Relaxed point defects in InAlO3 (R-3)

Each is one defect in a periodic cell, named by the atoms that it adds and removes. Nearby atoms may have rearranged, and its site needn't be the most stable one. Unless it was free, the lattice is the bulk crystal's, which may come from another functional.

One In vacancy (Al16In15O48, charge -3), loosely relaxed in r2SCAN:
79
Lattice="-5.0954 -8.8255 0 -10.1908 0 0 -5.0954 -2.9418 -9.3453" pbc="T T T"
In -15.286 -8.827 -8.917
In -10.19 -8.793 -8.892
In -12.71 -4.432 -8.893
In -7.673 -4.431 -8.892
O -14.284 -10.453 -8.066
O -9.176 -10.424 -8.132
O -17.196 -8.884 -8.066
O -12.135 -8.901 -8.114
O -14.38 -7.146 -8.066
O -9.281 -7.098 -8.055
O -11.695 -6.068 -8.056
O -6.61 -6.062 -8.115
O -14.627 -4.497 -8.129
O -9.598 -4.493 -8.055
O -11.83 -2.695 -8.115
O -6.769 -2.738 -8.13
Al -12.713 -7.371 -7.168
Al -7.641 -7.326 -7.168
Al -10.217 -2.957 -7.167
Al -5.095 -2.942 -7.11
Al -17.822 -10.262 -6.881
Al -12.776 -10.306 -6.88
Al -15.26 -5.913 -6.881
Al -10.191 -5.886 -6.779
O -11.179 -10.552 -6.081
O -5.652 -4.405 -6.083
O -13.74 -2.692 -6.08
O -16.175 -10.502 -5.973
O -13.389 -8.757 -5.973
O -8.298 -8.718 -5.967
O -16.291 -7.218 -5.973
O -13.591 -6.104 -5.967
O -8.68 -2.829 -5.967
O -11.145 -7.322 -5.942
O -8.469 -5.993 -5.943
O -10.956 -4.338 -5.944
In -15.287 -8.827 -5.078
In -10.161 -9.174 -5.014
In -13.055 -4.263 -5.014
In -7.354 -4.216 -5.017
In -12.647 -7.319 -4.29
In -7.721 -7.296 -4.29
In -10.204 -3.041 -4.291
O -11.734 -8.979 -3.379
O -6.636 -8.917 -3.41
O -14.595 -7.449 -3.41
O -9.568 -7.41 -3.359
O -11.821 -5.663 -3.359
O -6.74 -5.676 -3.379
O -9.183 -4.586 -3.361
O -12.098 -3.003 -3.379
O -9.342 -1.292 -3.41
O -4.031 -4.616 -3.319
O -7.077 -3.031 -3.32
O -4.179 -1.187 -3.32
Al -10.19 -5.885 -2.498
Al -5.068 -5.865 -2.535
Al -7.638 -1.506 -2.536
Al -2.577 -1.459 -2.535
Al -15.285 -8.827 -2.192
Al -10.168 -8.837 -2.175
Al -12.757 -4.429 -2.174
Al -7.646 -4.391 -2.174
O -13.638 -9.072 -1.307
O -10.826 -7.281 -1.258
O -5.704 -7.276 -1.307
O -8.661 -5.738 -1.258
O -11.08 -4.634 -1.258
O -11.225 -1.303 -1.306
O -8.54 -9.049 -1.212
O -13.754 -5.73 -1.21
O -5.995 -4.658 -1.247
O -8.273 -2.872 -1.213
O -3.158 -2.864 -1.247
O -6.128 -1.305 -1.246
In -12.756 -7.382 -0.456
In -7.609 -7.359 -0.455
In -10.203 -2.912 -0.454
In -5.093 -2.944 -0.491

One In vacancy (Al16In15O48, charge -1), loosely relaxed in r2SCAN:
79
Lattice="-5.0954 -8.8255 0 -10.1908 0 0 -5.0954 -2.9418 -9.3453" pbc="T T T"
In -15.336 -8.793 -8.966
In -12.681 -4.469 -8.954
In -10.183 -8.8 -8.892
In -7.691 -4.402 -8.863
O -14.597 -4.523 -8.176
O -14.404 -10.467 -8.126
O -9.198 -10.478 -8.13
O -12.132 -8.959 -8.056
O -17.237 -8.867 -8.108
O -14.375 -7.173 -8.067
O -9.295 -7.094 -8.063
O -11.702 -6.087 -8.055
O -6.607 -6.053 -8.141
O -11.934 -2.718 -8.061
O -9.624 -4.479 -8.044
O -6.797 -2.672 -7.924
Al -5.115 -3.082 -7.324
Al -12.714 -7.375 -7.168
Al -7.651 -7.298 -7.185
Al -10.307 -2.972 -7.17
Al -13.03 -10.286 -6.996
Al -17.835 -10.173 -6.923
Al -15.262 -5.964 -6.895
Al -10.201 -5.882 -6.803
O -5.657 -4.441 -6.152
O -16.232 -10.5 -5.982
O -13.382 -8.814 -5.962
O -8.29 -8.682 -5.989
O -16.29 -7.237 -5.988
O -13.598 -6.123 -5.965
O -8.475 -5.982 -5.955
O -8.691 -2.794 -5.969
O -11.16 -7.328 -5.937
O -11.003 -4.33 -5.941
O -13.825 -2.569 -5.923
O -5.051 -2.076 -5.775
In -15.31 -8.845 -5.065
In -13.021 -4.331 -4.963
In -7.354 -4.248 -5.046
In -10.111 -8.957 -4.928
In -12.698 -7.331 -4.262
In -7.67 -7.275 -4.291
In -10.205 -3.036 -4.282
O -11.729 -8.99 -3.425
O -6.639 -8.91 -3.388
O -14.624 -7.44 -3.404
O -9.544 -7.393 -3.36
O -11.842 -5.662 -3.381
O -6.733 -5.66 -3.378
O -9.182 -4.59 -3.392
O -12.103 -2.998 -3.38
O -7.085 -3.025 -3.375
O -9.36 -1.285 -3.416
O -4.044 -4.593 -3.309
O -4.16 -1.133 -3.278
Al -7.642 -1.511 -2.573
Al -10.2 -5.872 -2.527
Al -5.074 -5.849 -2.527
Al -2.574 -1.452 -2.519
Al -15.291 -8.824 -2.185
Al -12.771 -4.414 -2.154
Al -7.65 -4.377 -2.2
Al -10.154 -8.838 -2.124
O -13.633 -9.078 -1.333
O -10.844 -7.281 -1.28
O -5.698 -7.278 -1.276
O -8.683 -5.709 -1.27
O -11.09 -4.631 -1.287
O -8.283 -2.87 -1.25
O -11.235 -1.268 -1.255
O -6.126 -1.311 -1.256
O -13.766 -5.73 -1.209
O -6.015 -4.666 -1.237
O -3.146 -2.847 -1.236
O -8.528 -9.028 -1.145
In -12.773 -7.399 -0.479
In -7.615 -7.302 -0.515
In -5.082 -2.96 -0.517
In -10.215 -2.913 -0.495

One In vacancy (Al16In15O48, charge -2, atomic moments summing to 0.9 μB), loosely relaxed in r2SCAN:
79
Lattice="-5.0954 -8.8255 0 -10.1908 0 0 -5.0954 -2.9418 -9.3453" pbc="T T T"
In -15.289 -8.826 -8.915
In -10.193 -8.8 -8.889
In -12.713 -4.425 -8.891
In -7.667 -4.43 -8.892
O -14.284 -10.453 -8.071
O -9.181 -10.423 -8.123
O -17.198 -8.885 -8.069
O -12.137 -8.9 -8.114
O -14.382 -7.144 -8.071
O -9.285 -7.101 -8.06
O -11.7 -6.064 -8.063
O -6.611 -6.059 -8.116
O -14.626 -4.495 -8.122
O -9.594 -4.494 -8.059
O -11.832 -2.696 -8.109
O -6.77 -2.742 -8.123
Al -12.716 -7.371 -7.177
Al -7.641 -7.326 -7.178
Al -10.216 -2.955 -7.175
Al -5.097 -2.941 -7.101
Al -17.826 -10.262 -6.876
Al -12.775 -10.309 -6.88
Al -15.262 -5.91 -6.879
Al -10.195 -5.886 -6.787
O -11.182 -10.552 -6.068
O -5.654 -4.406 -6.069
O -13.742 -2.69 -6.062
O -16.176 -10.505 -5.972
O -13.388 -8.756 -5.973
O -8.294 -8.713 -5.965
O -16.294 -7.219 -5.973
O -13.593 -6.112 -5.965
O -8.683 -2.829 -5.963
O -11.149 -7.314 -5.945
O -8.478 -6.003 -5.946
O -10.949 -4.339 -5.945
In -15.287 -8.83 -5.082
In -10.178 -9.132 -5.042
In -13.017 -4.275 -5.041
In -7.386 -4.257 -5.048
In -12.659 -7.322 -4.289
In -7.707 -7.302 -4.288
In -10.208 -3.021 -4.291
O -11.736 -8.972 -3.377
O -6.639 -8.928 -3.408
O -14.603 -7.448 -3.404
O -9.571 -7.425 -3.372
O -6.741 -5.675 -3.377
O -11.825 -5.649 -3.373
O -9.155 -4.573 -3.377
O -12.099 -3.008 -3.38
O -9.33 -1.289 -3.404
O -4.026 -4.636 -3.337
O -7.074 -3.026 -3.332
O -4.176 -1.177 -3.333
Al -10.185 -5.883 -2.491
Al -5.082 -5.879 -2.518
Al -7.641 -1.477 -2.511
Al -2.556 -1.468 -2.517
Al -15.288 -8.83 -2.182
Al -10.197 -8.829 -2.155
Al -12.742 -4.414 -2.163
Al -7.634 -4.421 -2.151
O -13.64 -9.067 -1.299
O -10.835 -7.274 -1.264
O -5.706 -7.277 -1.302
O -8.661 -5.749 -1.262
O -5.986 -4.659 -1.251
O -11.072 -4.627 -1.269
O -3.166 -2.861 -1.258
O -11.224 -1.309 -1.301
O -8.545 -9.046 -1.236
O -13.745 -5.733 -1.232
O -8.275 -2.88 -1.24
O -6.13 -1.314 -1.249
In -5.095 -2.947 -0.469
In -12.759 -7.377 -0.44
In -7.612 -7.369 -0.445
In -10.196 -2.911 -0.445
